Relaxed crystal structures

LiAuF4 (I4/mcm), relaxed in r2SCAN:
{"group": "I4/mcm", "cell": {"a": 5.392, "c": 10.124}, "sites": [["Li", "4a", 0, 0, 0.25], ["Au", "4d", 0, 0.5, 0], ["F", "16l", 0.179, 0.679, 0.1362]]}

LiCuF4 (P21/c), relaxed in r2SCAN:
{"group": "P2_1/c", "cell": {"a": 5.462, "b": 4.54, "c": 5.419, "beta": 113.87}, "sites": [["Cu", "2a", 0, 0, 0], ["Li", "2d", 0.5, 0, 0.5], ["F", "4e", 0.8608, 0.2753, 0.1749], ["F", "4e", 0.3286, 0.1868, 0.1415]]}

LiReF8 (P4/nnc), relaxed in r2SCAN:
{"group": "P4/nnc", "origin": 1, "cell": {"a": 4.994, "c": 9.673}, "sites": [["Li", "2a", 0, 0, 0], ["Re", "2b", 0, 0, 0.5], ["F", "16k", 0.3612, 0.2116, 0.1059]]}
